Relaxed point defects in Os4Si7Ge (Cc)

Each is one defect in a periodic cell, named by the atoms that it adds and removes. Nearby atoms may have rearranged, and its site needn't be the most stable one. Unless it was free, the lattice is the bulk crystal's, which may come from another functional.

Os in place of one Ge atom (Ge5Os25Si42, charge -4), loosely relaxed in r2SCAN:
72
Lattice="10.2374 0 0.0058 5.114 -4.0706 -8.2615 -0.0047 8.1411 -8.2644" pbc="T T T"
Si 14.042 4.265 -16.056
Os 10.272 4.577 -15.013
Si 11.575 2.435 -14.684
Ge 8.963 2.458 -14.682
Si 6.442 2.538 -14.255
Si 14.083 2.439 -14.232
Os 5.142 4.573 -13.906
Si 8.95 4.313 -12.859
Si 11.557 4.274 -12.863
Os 12.429 2.009 -12.446
Os 8.032 2.062 -12.393
Os 2.918 6.095 -12.377
Si 8.93 -0.193 -11.959
Si 3.8 3.844 -11.965
Si 11.543 -0.246 -11.937
Si 6.421 3.858 -11.927
Os 5.134 -0.536 -10.913
Os 10.279 3.562 -10.886
Ge 3.799 1.566 -10.586
Si 6.388 1.588 -10.63
Ge 8.949 5.631 -10.491
Si 11.576 5.684 -10.532
Si 11.505 1.605 -10.131
Si 8.888 1.654 -10.128
Si 3.826 5.684 -10.132
Si 6.394 5.679 -10.124
Os 10.235 -0.455 -9.774
Os 5.084 3.601 -9.826
Si 6.388 -0.237 -8.781
Si 3.802 -0.237 -8.737
Si 11.56 3.87 -8.727
Si 8.98 3.733 -8.533
Os 7.152 1.99 -8.449
Os 12.435 -2.059 -8.26
Os 2.875 2.029 -8.26
Os 2.239 6.133 -8.307
Os 8.014 6.107 -8.254
Os 8.016 -2 -8.235
Si 8.912 0.326 -7.854
Si 6.445 -3.821 -7.794
Si 11.506 0.225 -7.76
Si 3.809 4.266 -7.83
Si 6.432 4.25 -7.827
Os 5.119 0.525 -6.752
Os 10.397 4.765 -6.756
Os 8.986 2.388 -6.53
Ge 3.827 -1.6 -6.41
Si 6.45 -1.57 -6.395
Si 11.438 2.488 -6.434
Si 8.955 -1.619 -5.983
Si 11.532 -1.63 -5.966
Si 3.827 2.458 -6
Si 6.583 2.496 -6.05
Os 5.128 4.538 -5.667
Os 10.268 0.373 -5.553
Si 8.913 4.141 -4.824
Si 3.828 0.239 -4.607
Si 6.417 0.245 -4.597
Si 1.311 4.306 -4.632
Os 2.222 2.028 -4.15
Os 7.327 -2.039 -4.144
Os 7.975 1.97 -3.987
Si 8.934 -0.229 -3.632
Si 11.561 -0.247 -3.64
Os 5.138 -0.519 -2.612
Ge 3.823 1.622 -2.27
Si 6.432 1.615 -2.236
Si 1.276 1.621 -1.873
Si 8.941 1.599 -1.836
Os 10.28 -0.48 -1.479
Si 3.83 -0.208 -0.466
Si 6.433 -0.232 -0.473

Os in place of one Ge atom (Ge5Os25Si42, charge +3, atomic moments summing to 0.9 μB), loosely relaxed in r2SCAN:
72
Lattice="10.2374 0 0.0058 5.114 -4.0706 -8.2615 -0.0047 8.1411 -8.2644" pbc="T T T"
Si 6.421 4.294 -16.059
Si 14.044 4.278 -16.073
Os 10.259 4.58 -15.022
Ge 8.94 2.45 -14.677
Si 11.562 2.46 -14.67
Si 6.398 2.457 -14.27
Si 14.063 2.48 -14.261
Os 5.133 4.535 -13.913
Si 8.932 4.295 -12.876
Si 11.55 4.291 -12.875
Os 8.008 2.034 -12.382
Os 12.453 2.025 -12.428
Si 8.923 -0.22 -11.955
Si 11.547 -0.227 -11.917
Si 3.814 3.866 -11.948
Si 6.426 3.853 -11.929
Os 5.127 -0.525 -10.89
Os 10.26 3.55 -10.894
Ge 3.822 1.615 -10.534
Si 6.437 1.615 -10.546
Ge 8.943 5.688 -10.548
Si 11.563 5.688 -10.549
Si 8.952 1.598 -10.167
Si 11.527 1.618 -10.131
Si 3.823 5.682 -10.134
Si 6.395 5.687 -10.134
Os 10.259 -0.47 -9.778
Os 5.141 3.596 -9.767
Si 6.418 -0.233 -8.752
Si 8.929 3.849 -8.797
Si 11.571 3.859 -8.771
Si 3.817 -0.236 -8.736
Os 12.439 -2.054 -8.292
Os 7.324 2.023 -8.262
Os 2.194 6.097 -8.293
Os 8.02 6.106 -8.254
Os 8.023 -2.016 -8.239
Os 2.889 2.044 -8.243
Si 8.985 0.181 -7.798
Si 11.578 0.198 -7.807
Si 3.801 4.281 -7.812
Si 6.413 4.318 -7.802
Os 5.144 0.531 -6.771
Os 10.214 4.544 -6.77
Os 8.919 2.471 -6.476
Ge 3.835 -1.617 -6.417
Si 6.442 -1.611 -6.408
Si 11.571 2.433 -6.406
Si 8.947 -1.652 -5.973
Si 11.527 -1.621 -5.995
Si 3.818 2.451 -5.989
Si 6.385 2.479 -5.98
Os 10.229 0.482 -5.617
Os 5.136 4.531 -5.643
Si 3.814 0.23 -4.611
Si 6.406 0.212 -4.599
Si 1.317 4.299 -4.604
Si 8.936 4.303 -4.589
Os 7.326 -2.028 -4.152
Os 2.195 2.033 -4.158
Os 2.901 -2.03 -4.124
Os 8.058 2.03 -4.143
Si 8.935 -0.232 -3.661
Si 11.557 -0.23 -3.652
Os 5.137 -0.514 -2.629
Ge 3.821 1.607 -2.273
Si 6.443 1.595 -2.275
Si 1.288 1.618 -1.861
Si 8.94 1.604 -1.848
Os 10.259 -0.465 -1.518
Si 3.819 -0.232 -0.469
Si 6.424 -0.236 -0.477

Os in place of one Ge atom (Ge5Os25Si42, charge +1, atomic moments summing to 0.9 μB), loosely relaxed in r2SCAN:
72
Lattice="10.2374 0 0.0058 5.114 -4.0706 -8.2615 -0.0047 8.1411 -8.2644" pbc="T T T"
Si 14.035 4.277 -16.058
Si 6.422 4.297 -16.05
Os 10.249 4.586 -15.007
Ge 8.94 2.448 -14.673
Si 11.556 2.454 -14.665
Si 6.397 2.47 -14.263
Si 14.057 2.461 -14.244
Os 5.124 4.54 -13.903
Si 8.925 4.294 -12.868
Si 11.543 4.289 -12.868
Os 8.005 2.035 -12.383
Os 12.437 2.018 -12.422
Si 8.921 -0.219 -11.952
Si 11.543 -0.244 -11.912
Si 6.416 3.849 -11.92
Si 3.801 3.86 -11.944
Os 5.134 -0.52 -10.884
Os 10.258 3.55 -10.892
Si 6.427 1.607 -10.556
Ge 3.816 1.602 -10.54
Ge 8.938 5.687 -10.537
Si 11.559 5.685 -10.537
Si 8.938 1.597 -10.159
Si 11.518 1.61 -10.125
Si 3.816 5.679 -10.126
Si 6.389 5.686 -10.12
Os 10.245 -0.467 -9.767
Os 5.128 3.598 -9.775
Si 11.563 3.848 -8.752
Si 8.941 3.854 -8.785
Si 3.81 -0.234 -8.726
Si 6.412 -0.226 -8.748
Os 12.427 -2.044 -8.263
Os 7.316 2.027 -8.304
Os 2.198 6.096 -8.288
Os 8.016 -2.014 -8.226
Os 2.888 2.037 -8.243
Os 8.011 6.113 -8.248
Si 8.97 0.212 -7.781
Si 11.543 0.219 -7.777
Si 3.799 4.27 -7.809
Si 6.413 4.302 -7.792
Os 5.134 0.529 -6.755
Os 10.246 4.583 -6.767
Os 8.858 2.549 -6.486
Ge 3.825 -1.611 -6.405
Si 6.435 -1.6 -6.397
Si 11.533 2.435 -6.407
Si 8.933 -1.636 -5.962
Si 11.509 -1.605 -5.975
Si 3.816 2.451 -5.987
Si 6.439 2.476 -5.952
Os 10.198 0.486 -5.593
Os 5.131 4.529 -5.641
Si 3.812 0.234 -4.598
Si 6.402 0.212 -4.588
Si 1.301 4.297 -4.602
Si 8.897 4.254 -4.625
Os 2.892 -2.028 -4.114
Os 7.315 -2.04 -4.141
Os 2.193 2.035 -4.149
Os 8.036 1.969 -4.061
Si 8.924 -0.238 -3.633
Si 11.542 -0.223 -3.643
Os 5.126 -0.519 -2.612
Ge 3.818 1.61 -2.261
Si 6.443 1.602 -2.252
Si 1.28 1.621 -1.851
Si 8.94 1.608 -1.824
Os 10.261 -0.473 -1.493
Si 3.812 -0.227 -0.458
Si 6.419 -0.226 -0.466

Os in place of one Ge atom (Ge5Os25Si42, charge -1, atomic moments summing to 0.9 μB), loosely relaxed in r2SCAN:
72
Lattice="10.2374 0 0.0058 5.114 -4.0706 -8.2615 -0.0047 8.1411 -8.2644" pbc="T T T"
Si 14.046 4.272 -16.061
Os 10.258 4.585 -15.016
Si 11.567 2.447 -14.677
Ge 8.953 2.451 -14.681
Si 6.417 2.491 -14.265
Si 14.069 2.437 -14.232
Os 5.134 4.545 -13.91
Si 8.937 4.301 -12.873
Si 11.55 4.285 -12.873
Os 8.02 2.045 -12.39
Os 12.427 2.018 -12.434
Os 2.899 6.107 -12.385
Si 8.925 -0.214 -11.963
Si 3.803 3.851 -11.957
Si 11.539 -0.244 -11.921
Si 6.424 3.851 -11.927
Os 5.148 -0.52 -10.898
Os 10.268 3.552 -10.897
Ge 3.819 1.586 -10.571
Si 6.427 1.597 -10.582
Ge 8.948 5.679 -10.534
Si 11.569 5.683 -10.541
Si 8.932 1.608 -10.155
Si 11.521 1.603 -10.136
Si 3.825 5.673 -10.132
Si 6.398 5.682 -10.124
Os 10.242 -0.468 -9.772
Os 5.128 3.595 -9.795
Si 6.409 -0.226 -8.768
Si 3.818 -0.24 -8.74
Si 8.984 3.828 -8.735
Si 11.572 3.847 -8.747
Os 7.281 2.018 -8.357
Os 12.433 -2.051 -8.26
Os 2.898 2.027 -8.264
Os 2.219 6.102 -8.299
Os 8.023 6.11 -8.253
Os 8.022 -2.009 -8.233
Si 6.439 -3.838 -7.796
Si 11.543 0.221 -7.785
Si 8.968 0.251 -7.812
Si 3.812 4.263 -7.821
Si 6.427 4.28 -7.799
Os 5.134 0.522 -6.759
Os 10.319 4.639 -6.772
Os 8.886 2.52 -6.496
Ge 3.832 -1.61 -6.411
Si 6.444 -1.59 -6.401
Si 11.517 2.458 -6.443
Si 8.944 -1.631 -5.976
Si 11.52 -1.609 -5.98
Si 3.83 2.451 -6.003
Si 6.502 2.478 -5.976
Os 5.129 4.533 -5.653
Os 10.229 0.462 -5.617
Si 8.886 4.212 -4.718
Si 3.822 0.235 -4.608
Si 6.407 0.225 -4.59
Si 1.3 4.302 -4.613
Os 2.205 2.034 -4.165
Os 7.325 -2.041 -4.149
Os 7.982 1.967 -4.001
Si 11.546 -0.229 -3.658
Si 8.93 -0.216 -3.648
Os 5.128 -0.526 -2.613
Ge 3.819 1.612 -2.273
Si 6.436 1.6 -2.238
Si 1.28 1.623 -1.868
Si 8.944 1.611 -1.835
Os 10.276 -0.475 -1.496
Si 3.821 -0.223 -0.466
Si 6.43 -0.23 -0.472

Os in place of one Ge atom (Ge5Os25Si42, charge -3, atomic moments summing to 0.9 μB), loosely relaxed in r2SCAN:
72
Lattice="10.2374 0 0.0058 5.114 -4.0706 -8.2615 -0.0047 8.1411 -8.2644" pbc="T T T"
Si 14.044 4.264 -16.06
Os 10.265 4.578 -15.015
Si 11.572 2.439 -14.682
Ge 8.958 2.458 -14.679
Si 14.076 2.44 -14.229
Si 6.435 2.53 -14.25
Os 5.139 4.565 -13.904
Si 8.947 4.309 -12.86
Si 11.552 4.279 -12.864
Os 12.426 2.016 -12.44
Os 8.029 2.06 -12.386
Os 2.912 6.096 -12.377
Si 8.928 -0.198 -11.958
Si 3.801 3.847 -11.958
Si 11.538 -0.238 -11.934
Si 6.422 3.856 -11.921
Os 5.133 -0.532 -10.911
Os 10.274 3.557 -10.881
Ge 3.805 1.574 -10.581
Si 6.403 1.591 -10.607
Ge 8.949 5.652 -10.508
Si 11.573 5.687 -10.533
Si 8.9 1.632 -10.126
Si 11.511 1.604 -10.131
Si 3.827 5.681 -10.128
Si 6.397 5.678 -10.122
Os 10.239 -0.46 -9.771
Os 5.1 3.597 -9.808
Si 6.385 -0.238 -8.779
Si 3.805 -0.241 -8.741
Si 11.573 3.866 -8.727
Si 9.019 3.763 -8.616
Os 7.181 1.986 -8.403
Os 12.435 -2.06 -8.265
Os 2.882 2.028 -8.262
Os 2.233 6.125 -8.3
Os 8.018 6.1 -8.255
Os 8.015 -1.996 -8.237
Si 6.443 -3.824 -7.795
Si 11.531 0.218 -7.774
Si 8.968 0.296 -7.811
Si 3.81 4.266 -7.823
Si 6.431 4.256 -7.809
Os 5.112 0.521 -6.753
Os 10.379 4.731 -6.753
Os 8.962 2.446 -6.566
Ge 3.825 -1.607 -6.409
Si 6.446 -1.577 -6.397
Si 11.45 2.467 -6.443
Si 8.951 -1.622 -5.981
Si 11.528 -1.629 -5.971
Si 3.821 2.459 -6
Si 6.538 2.48 -6.029
Os 5.125 4.541 -5.661
Os 10.263 0.389 -5.586
Si 8.907 4.174 -4.784
Si 3.822 0.236 -4.607
Si 6.41 0.237 -4.593
Si 1.313 4.301 -4.624
Os 2.216 2.032 -4.156
Os 7.326 -2.04 -4.146
Os 7.964 1.983 -4.007
Si 8.93 -0.214 -3.653
Si 11.556 -0.239 -3.652
Os 5.135 -0.521 -2.612
Ge 3.821 1.622 -2.272
Si 6.432 1.61 -2.243
Si 1.276 1.621 -1.877
Si 8.938 1.6 -1.847
Os 10.279 -0.476 -1.488
Si 3.826 -0.209 -0.466
Si 6.432 -0.234 -0.474

Os in place of one Ge atom (Ge5Os25Si42, charge -5, atomic moments summing to 0.9 μB), loosely relaxed in r2SCAN:
72
Lattice="10.2374 0 0.0058 5.114 -4.0706 -8.2615 -0.0047 8.1411 -8.2644" pbc="T T T"
Si 14.045 4.267 -16.055
Os 10.274 4.573 -15.015
Si 11.579 2.435 -14.684
Ge 8.966 2.457 -14.685
Si 6.447 2.545 -14.255
Si 14.085 2.438 -14.23
Os 5.141 4.576 -13.906
Si 8.951 4.318 -12.861
Si 11.558 4.274 -12.86
Os 12.427 2.005 -12.447
Os 8.037 2.069 -12.398
Os 2.926 6.092 -12.375
Os 7.316 6.096 -12.404
Si 8.938 -0.183 -11.954
Si 3.797 3.843 -11.967
Si 11.546 -0.253 -11.939
Si 6.417 3.859 -11.93
Os 5.134 -0.54 -10.919
Os 10.279 3.566 -10.887
Si 6.376 1.587 -10.653
Ge 3.793 1.56 -10.588
Ge 8.949 5.631 -10.487
Si 11.578 5.684 -10.531
Si 11.501 1.607 -10.125
Si 8.877 1.66 -10.123
Si 3.825 5.685 -10.131
Si 6.391 5.679 -10.122
Os 10.238 -0.447 -9.763
Os 5.071 3.606 -9.837
Si 6.393 -0.224 -8.786
Si 3.803 -0.239 -8.742
Si 11.548 3.866 -8.713
Os 7.112 2.012 -8.496
Si 8.956 3.725 -8.525
Os 12.439 -2.062 -8.259
Os 2.872 2.026 -8.255
Os 2.243 6.135 -8.309
Os 8.015 6.114 -8.254
Os 8.018 -2 -8.231
Si 6.449 -3.817 -7.793
Si 8.886 0.342 -7.832
Si 3.806 4.265 -7.832
Si 6.43 4.253 -7.831
Si 11.498 0.22 -7.747
Os 5.109 0.524 -6.756
Os 10.408 4.78 -6.748
Os 8.984 2.377 -6.565
Ge 3.826 -1.597 -6.407
Si 6.45 -1.567 -6.396
Si 11.414 2.463 -6.412
Si 6.598 2.482 -6.071
Si 8.956 -1.606 -5.984
Si 11.537 -1.641 -5.959
Si 3.828 2.464 -5.998
Os 5.134 4.541 -5.67
Os 10.292 0.321 -5.52
Si 8.918 4.121 -4.838
Si 3.827 0.247 -4.603
Si 6.415 0.242 -4.601
Si 1.318 4.308 -4.641
Os 2.241 2.053 -4.139
Os 7.975 1.952 -3.993
Si 8.938 -0.245 -3.626
Si 11.581 -0.235 -3.632
Os 5.14 -0.517 -2.609
Ge 3.831 1.632 -2.263
Si 6.436 1.619 -2.236
Si 1.28 1.625 -1.874
Si 8.944 1.597 -1.84
Os 10.285 -0.48 -1.473
Si 3.831 -0.204 -0.467
Si 6.435 -0.23 -0.475

Os in place of one Si atom (Ge6Os25Si41, charge +2, atomic moments summing to 1.8 μB), relaxed in r2SCAN:
72
Lattice="10.2374 0 0.0058 5.114 -4.0706 -8.2615 -0.0047 8.1411 -8.2644" pbc="T T T"
Si 6.429 4.291 -16.056
Si 14.075 4.283 -16.054
Os 10.254 4.617 -14.982
Ge 8.914 2.448 -14.649
Si 11.539 2.43 -14.627
Si 6.388 2.45 -14.261
Si 14.064 2.436 -14.226
Os 5.119 4.534 -13.912
Si 8.925 4.296 -12.851
Si 11.535 4.305 -12.842
Os 8.003 2.034 -12.374
Os 12.43 2.047 -12.408
Si 8.917 -0.203 -11.939
Si 11.538 -0.21 -11.915
Si 6.412 3.825 -11.942
Si 3.803 3.865 -11.945
Os 5.136 -0.515 -10.89
Os 10.257 3.558 -10.88
Ge 3.818 1.604 -10.533
Si 6.437 1.609 -10.538
Ge 8.952 5.673 -10.541
Si 11.557 5.687 -10.533
Si 6.381 5.622 -10.168
Si 8.935 1.612 -10.122
Si 11.514 1.62 -10.112
Si 3.805 5.671 -10.131
Os 10.25 -0.463 -9.772
Os 5.13 3.593 -9.773
Si 3.815 -0.227 -8.73
Si 6.428 -0.225 -8.743
Si 8.939 3.819 -8.732
Si 11.545 3.841 -8.733
Os 6.416 7.849 -8.723
Si 3.793 7.898 -8.735
Os 12.419 -2.045 -8.263
Os 7.318 2.022 -8.285
Os 2.206 6.097 -8.291
Os 8.017 -2.039 -8.243
Os 2.894 2.032 -8.239
Os 8.015 6.094 -8.241
Si 8.927 0.204 -7.807
Si 11.546 0.225 -7.784
Si 3.8 4.268 -7.808
Si 6.405 4.253 -7.777
Os 5.14 0.514 -6.757
Os 10.247 4.587 -6.76
Ge 3.828 -1.603 -6.407
Si 6.443 -1.617 -6.408
Ge 8.94 2.453 -6.403
Si 11.557 2.461 -6.394
Si 8.93 -1.6 -5.971
Si 3.817 2.447 -5.985
Si 6.399 2.451 -5.988
Si 11.512 -1.583 -5.945
Os 10.252 0.467 -5.629
Os 5.125 4.537 -5.637
Si 3.817 0.245 -4.609
Si 6.427 0.225 -4.62
Si 1.299 4.294 -4.611
Si 8.928 4.301 -4.594
Os 7.316 -2.048 -4.153
Os 2.901 -2.019 -4.116
Os 2.2 2.042 -4.147
Os 8.014 2.043 -4.104
Si 8.922 -0.207 -3.671
Si 11.546 -0.208 -3.645
Os 5.158 -0.515 -2.633
Ge 3.818 1.623 -2.282
Si 6.445 1.646 -2.284
Si 1.283 1.623 -1.856
Si 8.961 1.627 -1.863
Os 10.256 -0.467 -1.5

Os in place of one Si atom (Ge6Os25Si41, charge -2), loosely relaxed in r2SCAN:
72
Lattice="10.2374 0 0.0058 5.114 -4.0706 -8.2615 -0.0047 8.1411 -8.2644" pbc="T T T"
Si 6.457 4.273 -16.046
Os 10.229 4.591 -14.989
Ge 8.946 2.456 -14.668
Si 11.558 2.467 -14.652
Si 6.411 2.459 -14.257
Si 14.063 2.452 -14.241
Os 5.134 4.538 -13.913
Si 11.539 4.299 -12.861
Si 8.924 4.318 -12.849
Os 12.439 2.046 -12.402
Os 8.035 2.061 -12.38
Os 2.909 6.105 -12.374
Si 8.93 -0.2 -11.93
Si 11.513 -0.217 -11.916
Si 3.817 3.861 -11.944
Si 6.428 3.864 -11.919
Os 5.193 -0.425 -10.911
Os 10.268 3.549 -10.88
Si 6.461 1.637 -10.551
Ge 3.826 1.615 -10.514
Si 11.593 5.635 -10.538
Ge 8.956 5.701 -10.543
Si 8.943 1.616 -10.121
Si 11.521 1.599 -10.108
Si 3.831 5.674 -10.113
Si 6.41 5.699 -10.095
Os 10.222 -0.461 -9.761
Os 5.145 3.608 -9.769
Si 3.863 -0.314 -8.701
Si 6.431 -0.217 -8.735
Si 8.943 3.847 -8.733
Si 11.557 3.826 -8.723
Si 3.818 7.908 -8.718
Os 7.325 2.039 -8.299
Os 2.229 6.074 -8.282
Os 8.015 -2.03 -8.203
Os 12.292 -1.996 -8.192
Os 2.897 2.007 -8.231
Os 8.021 6.113 -8.221
Si 14.101 -3.838 -7.84
Si 8.914 0.214 -7.789
Si 3.811 4.254 -7.801
Si 6.428 4.294 -7.785
Si 11.496 0.236 -7.749
Os 10.277 4.592 -6.757
Os 5.128 0.516 -6.744
Ge 3.79 -1.614 -6.404
Si 6.432 -1.598 -6.381
Si 11.554 2.449 -6.368
Ge 8.944 2.465 -6.407
Si 3.819 2.451 -5.974
Si 6.391 2.469 -6.014
Si 8.922 -1.597 -5.936
Si 11.481 -1.598 -5.936
Os 10.231 0.464 -5.595
Os 5.128 4.548 -5.641
Si 3.817 0.231 -4.581
Si 6.403 0.238 -4.586
Si 1.322 4.326 -4.607
Si 8.938 4.299 -4.594
Os 7.928 2.088 -4.196
Os 7.297 -2.019 -4.123
Os 2.223 2.051 -4.139
Si 11.565 -0.219 -3.636
Si 8.869 -0.123 -3.545
Os 5.128 -0.532 -2.601
Ge 3.84 1.606 -2.248
Si 6.54 1.56 -2.236
Si 1.253 1.635 -1.784
Os 8.986 1.601 -1.718
Os 10.384 -0.576 -1.501
Si 6.43 -0.204 -0.458

Os in place of one Si atom (Ge6Os25Si41, charge -4), loosely relaxed in r2SCAN:
72
Lattice="10.2374 0 0.0058 5.114 -4.0706 -8.2615 -0.0047 8.1411 -8.2644" pbc="T T T"
Si 6.463 4.26 -16.061
Os 10.203 4.587 -14.965
Ge 8.952 2.449 -14.664
Si 11.553 2.469 -14.651
Si 6.416 2.462 -14.261
Si 14.064 2.472 -14.256
Os 5.138 4.533 -13.915
Si 11.534 4.296 -12.855
Si 8.919 4.325 -12.844
Os 12.44 2.048 -12.402
Os 8.04 2.065 -12.381
Os 2.917 6.091 -12.365
Si 8.93 -0.206 -11.929
Si 11.526 -0.228 -11.911
Si 3.826 3.853 -11.943
Si 6.433 3.874 -11.923
Os 5.209 -0.39 -10.977
Os 10.27 3.531 -10.879
Si 6.457 1.635 -10.565
Ge 3.833 1.597 -10.513
Si 11.616 5.6 -10.535
Ge 8.968 5.708 -10.55
Si 8.936 1.611 -10.122
Si 11.516 1.587 -10.107
Si 3.847 5.672 -10.109
Si 6.419 5.708 -10.09
Os 14.044 -2.45 -9.887
Os 10.201 -0.464 -9.757
Os 5.153 3.607 -9.77
Si 6.415 -0.224 -8.763
Si 3.854 -0.321 -8.71
Si 11.562 3.817 -8.724
Si 8.936 3.852 -8.742
Si 3.822 7.909 -8.713
Os 7.32 2.04 -8.308
Os 2.254 6.053 -8.267
Os 7.995 -2.027 -8.209
Os 2.89 2.003 -8.23
Os 8.017 6.112 -8.214
Os 12.215 -1.961 -8.131
Si 14.139 -3.833 -7.933
Si 8.896 0.212 -7.783
Si 3.822 4.241 -7.796
Si 6.429 4.292 -7.785
Si 11.474 0.252 -7.732
Os 10.281 4.601 -6.772
Os 5.126 0.507 -6.747
Ge 3.755 -1.639 -6.414
Si 6.419 -1.598 -6.38
Ge 8.949 2.474 -6.42
Si 11.555 2.451 -6.372
Si 3.825 2.438 -5.975
Si 6.396 2.461 -6.017
Si 8.912 -1.581 -5.925
Si 11.456 -1.591 -5.904
Os 10.224 0.482 -5.595
Os 5.133 4.539 -5.639
Si 3.824 0.215 -4.587
Si 6.423 0.245 -4.579
Si 1.341 4.321 -4.627
Si 8.944 4.322 -4.615
Os 2.231 2.041 -4.159
Os 7.948 2.11 -4.222
Os 7.304 -2.005 -4.113
Si 11.572 -0.227 -3.628
Si 8.943 -0.03 -3.459
Os 5.133 -0.528 -2.594
Ge 3.813 1.599 -2.246
Si 6.548 1.579 -2.227
Si 1.147 1.608 -1.827
Os 10.453 -0.671 -1.5
Si 6.451 -0.171 -0.445

Os in place of one Si atom (Ge6Os25Si41, charge +1, atomic moments summing to 0.9 μB), loosely relaxed in r2SCAN:
72
Lattice="10.2374 0 0.0058 5.114 -4.0706 -8.2615 -0.0047 8.1411 -8.2644" pbc="T T T"
Si 6.427 4.289 -16.061
Si 14.045 4.286 -16.073
Os 10.256 4.652 -14.95
Ge 8.933 2.473 -14.653
Si 11.527 2.449 -14.649
Si 6.393 2.449 -14.267
Si 14.061 2.437 -14.234
Os 5.114 4.532 -13.917
Si 8.925 4.308 -12.857
Si 11.536 4.31 -12.842
Os 8.004 2.034 -12.377
Os 12.428 2.044 -12.414
Si 6.413 3.826 -11.951
Si 8.922 -0.206 -11.94
Si 11.538 -0.218 -11.911
Si 3.799 3.865 -11.95
Os 5.132 -0.517 -10.889
Os 10.26 3.554 -10.88
Ge 3.815 1.604 -10.534
Si 6.438 1.607 -10.54
Ge 8.953 5.669 -10.55
Si 11.56 5.687 -10.532
Si 6.38 5.616 -10.174
Si 8.935 1.609 -10.125
Si 11.515 1.618 -10.114
Si 3.809 5.677 -10.132
Os 10.249 -0.463 -9.769
Os 5.133 3.59 -9.777
Si 3.804 -0.226 -8.724
Si 6.423 -0.229 -8.742
Si 8.943 3.812 -8.737
Si 11.548 3.843 -8.734
Os 6.408 7.789 -8.75
Si 3.839 7.885 -8.706
Os 7.317 2.015 -8.286
Os 2.213 6.096 -8.293
Os 8.012 -2.037 -8.242
Os 12.412 -2.02 -8.238
Os 2.894 2.038 -8.239
Os 8.027 6.076 -8.247
Si 8.925 0.202 -7.805
Si 11.541 0.232 -7.776
Si 3.808 4.274 -7.808
Si 6.412 4.252 -7.779
Os 5.139 0.519 -6.76
Os 10.249 4.585 -6.76
Ge 3.825 -1.601 -6.404
Si 6.44 -1.615 -6.406
Ge 8.938 2.455 -6.402
Si 11.557 2.464 -6.393
Si 8.927 -1.592 -5.966
Si 3.817 2.453 -5.984
Si 6.4 2.451 -5.986
Si 11.512 -1.574 -5.944
Os 10.248 0.48 -5.623
Os 5.133 4.536 -5.641
Si 3.814 0.246 -4.612
Si 6.422 0.227 -4.619
Si 1.298 4.296 -4.609
Si 8.924 4.3 -4.595
Os 7.314 -2.045 -4.156
Os 2.899 -2.018 -4.113
Os 2.2 2.044 -4.145
Os 8.011 2.044 -4.104
Si 8.919 -0.204 -3.665
Si 11.544 -0.207 -3.645
Os 5.153 -0.518 -2.654
Ge 3.822 1.61 -2.272
Si 6.461 1.617 -2.248
Si 1.282 1.62 -1.855
Si 8.947 1.626 -1.847
Os 10.258 -0.472 -1.501

Os in place of one Si atom (Ge6Os25Si41, charge -1, atomic moments summing to 2.6 μB), loosely relaxed in r2SCAN:
72
Lattice="10.2374 0 0.0058 5.114 -4.0706 -8.2615 -0.0047 8.1411 -8.2644" pbc="T T T"
Si 14.077 4.262 -16.059
Si 6.453 4.273 -16.037
Os 10.23 4.591 -14.984
Ge 8.944 2.455 -14.662
Si 11.55 2.465 -14.645
Si 6.408 2.461 -14.25
Si 14.06 2.449 -14.23
Os 5.132 4.54 -13.9
Si 11.537 4.302 -12.852
Si 8.926 4.316 -12.847
Os 8.028 2.056 -12.373
Os 12.437 2.052 -12.401
Os 2.904 6.112 -12.361
Si 8.931 -0.204 -11.928
Si 11.53 -0.21 -11.919
Si 3.814 3.869 -11.933
Si 6.43 3.866 -11.912
Os 5.182 -0.436 -10.946
Os 10.265 3.545 -10.877
Si 6.453 1.63 -10.55
Ge 3.83 1.622 -10.531
Si 11.586 5.644 -10.528
Ge 8.955 5.683 -10.529
Si 8.944 1.612 -10.118
Si 11.52 1.602 -10.107
Si 3.833 5.68 -10.107
Si 6.409 5.699 -10.095
Os 10.237 -0.474 -9.752
Os 5.146 3.607 -9.766
Si 3.862 -0.267 -8.734
Si 6.432 -0.218 -8.748
Si 8.937 3.843 -8.731
Si 11.556 3.829 -8.728
Si 3.814 7.907 -8.716
Os 7.323 2.031 -8.293
Os 2.223 6.077 -8.274
Os 8.007 -2.036 -8.216
Os 12.318 -2.006 -8.186
Os 2.9 2.01 -8.236
Os 8.012 6.106 -8.21
Si 8.915 0.207 -7.79
Si 3.811 4.257 -7.8
Si 6.423 4.289 -7.781
Si 11.509 0.237 -7.749
Os 5.133 0.51 -6.752
Os 10.274 4.594 -6.761
Ge 3.796 -1.611 -6.385
Si 6.434 -1.601 -6.382
Ge 8.951 2.469 -6.418
Si 11.563 2.453 -6.381
Si 3.824 2.448 -5.978
Si 6.399 2.466 -6.003
Si 8.927 -1.599 -5.946
Si 11.485 -1.598 -5.931
Os 10.241 0.472 -5.606
Os 5.127 4.54 -5.637
Si 3.824 0.234 -4.581
Si 6.422 0.243 -4.59
Si 1.329 4.318 -4.62
Si 8.944 4.324 -4.612
Os 7.99 2.108 -4.184
Os 7.316 -2.01 -4.118
Os 2.221 2.047 -4.149
Si 11.559 -0.219 -3.633
Si 8.906 -0.122 -3.587
Os 5.139 -0.52 -2.604
Ge 3.826 1.606 -2.251
Si 6.496 1.578 -2.266
Si 1.242 1.637 -1.834
Os 8.919 1.566 -1.685
Os 10.349 -0.572 -1.482
Si 6.423 -0.21 -0.449
